Relaxed surfaces of Al2GeSe (I-42d)

Miller indices refer to the conventional cell with roughly a = 5.7 Å, c = 11.4 Å. A slab's termination, or an adsorbate's site, needn't be the most stable one. Unless it was free, the lattice is the bulk crystal's, which may come from another functional.

A (110) slab (12 Al, 6 Ge and 6 Se atoms), relaxed in r2SCAN+rVV10:
24
Lattice="7.0433 0 0 -2.4195 6.6146 0 0 0 24.1527" pbc="T T F"
Ge 2.508 3.282 6.559
Se 6.991 0.005 7.027
Al 0.469 2.347 7.499
Al 2.382 5.516 7.554
Al 3.331 2.5 8.762
Se 5.775 3.337 8.996
Ge 3.399 0.09 9.113
Al -1.296 5.877 9.096
Se 2.236 3.375 10.985
Ge 6.959 0.016 11.072
Al -0.128 2.453 11.138
Al 2.212 5.93 11.07
Al -1.337 5.761 13.015
Al 3.422 2.622 13.083
Ge 5.75 3.323 13.08
Se 3.445 0.068 13.168
Ge 2.189 3.398 15.04
Al -0.086 2.57 15.056
Se 6.985 0.03 15.157
Al 2.121 5.807 15.39
Al 3.592 2.209 16.599
Al -0.741 5.655 16.653
Se 5.781 3.312 17.126
Ge 1.298 6.589 17.593

A (102) slab (24 Al, 12 Ge and 12 Se atoms), relaxed in r2SCAN+rVV10:
48
Lattice="5.7067 0 0 0 16.2346 0 0 0 24.2115" pbc="T T F"
Ge 3.003 10.138 6.52
Ge 3.081 6.08 6.587
Se 2.838 14.265 7.017
Se 2.852 2.062 7.055
Al 1.889 8.135 7.372
Al 1.714 11.969 7.471
Al 1.839 4.293 7.602
Al 1.695 0.021 7.702
Al 4.151 10.157 8.691
Al 3.97 6.134 8.901
Se 5.632 8.1 9.041
Ge 5.573 12.125 9.002
Al 4.307 14.183 9.002
Ge 5.526 0.036 9.156
Al 4.189 2.055 9.188
Se 5.616 4.106 9.153
Ge 2.783 6.124 11.036
Se 2.768 10.141 10.982
Al 1.225 12.139 11.036
Al 1.339 0.11 11.09
Ge 2.756 2.081 11.148
Se 2.753 14.216 11.055
Al 1.425 4.118 11.226
Al 1.305 8.057 11.172
Al 4.158 6.219 13.039
Al 4.279 10.157 12.985
Ge 5.61 12.194 13.063
Al 4.192 14.165 13.121
Se 5.607 0.06 13.156
Al 4.078 2.136 13.176
Se 5.622 4.134 13.23
Ge 5.636 8.151 13.176
Al 1.335 12.221 15.023
Se 2.763 10.169 15.059
Ge 2.673 14.239 15.056
Al 1.454 0.092 15.209
Ge 2.72 2.151 15.209
Se 2.779 6.175 15.171
Al 1.117 8.141 15.311
Al 1.298 4.118 15.521
Al 4.548 14.254 16.509
Al 4.692 9.982 16.61
Al 4.567 2.306 16.74
Al 4.743 6.141 16.839
Se 5.691 0.01 17.195
Se 5.705 12.213 17.157
Ge 0.227 8.195 17.625
Ge 0.15 4.138 17.692

A (211) slab (20 Al, 10 Ge and 10 Se atoms), relaxed in r2SCAN+rVV10 with the first 14 atoms held:
40
Lattice="7.0433 0 0 0.1077 10.7111 0 0 0 25.9789" pbc="T T F"
Al 4.771 10.039 10.965
Ge 5.941 5.367 11.321
Al 3.644 6.105 11.543
Ge 4.731 1.543 11.944
Al 2.434 2.227 12.3
Se 3.629 8.431 12.567
Al 1.249 9.224 12.968
Se 2.42 4.607 13.19
Al 7.083 5.455 13.457
Ge 1.21 0.783 13.813
Al 5.956 1.522 14.035
Ge 0.108 7.671 14.436
Al 4.854 8.354 14.792
Se 5.941 3.847 15.059
Ge 7.009 9.996 6.774
Se 6.211 7.577 7.524
Al 5.016 0.491 7.826
Se 4.872 2.964 8.089
Al 3.983 7.713 8.391
Ge 3.404 9.956 8.905
Al 1.068 10.53 8.981
Al 2.846 3.753 9.101
Ge 2.425 6.106 9.36
Al 0.077 6.837 9.718
Se 1.159 2.223 9.977
Al 5.853 3.102 10.442
Se 7.12 9.129 10.775
Al 3.611 4.66 15.537
Se 4.725 0.03 15.61
Al 2.319 0.809 15.984
Ge 3.652 6.939 16.396
Al 1.346 7.663 16.57
Ge 2.286 3.107 16.901
Al 6.996 3.71 17.513
Se 1.496 9.918 17.579
Al 5.417 7.818 17.839
Al 6.133 10.483 17.884
Se 0.147 6.192 18.243
Al 4.087 2.612 18.399
Ge 6.195 1.975 19.242

A (101) slab (12 Al, 6 Ge and 6 Se atoms), relaxed in r2SCAN+rVV10 with the first 10 atoms held:
24
Lattice="5.7067 0 0 -2.8533 6.4394 0 0 0 28.5364" pbc="T T F"
Al -1.427 4.618 11.345
Se 0 2.646 12.076
Al 4.178 0.72 12.715
Se 2.853 5.234 13.355
Al 1.427 3.263 14.086
Ge 2.853 1.382 14.634
Al -1.324 5.896 15.273
Ge 0 3.97 15.913
Al 4.28 2.089 16.461
Se 0 0.118 17.192
Se 0.164 5.148 6.942
Al -0.999 3.547 8.146
Se 0.038 1.349 8.174
Al 1.41 5.88 8.842
Ge 2.777 3.944 9.547
Al 1.52 1.91 10.053
Ge 2.889 0.033 10.804
Al 1.325 4.653 17.808
Se 2.856 2.665 18.515
Al 1.303 0.751 19.274
Ge -0.128 5.23 19.734
Al -0.974 2.982 20.143
Al 4.382 0.017 20.918
Ge 0.411 1.513 21.52
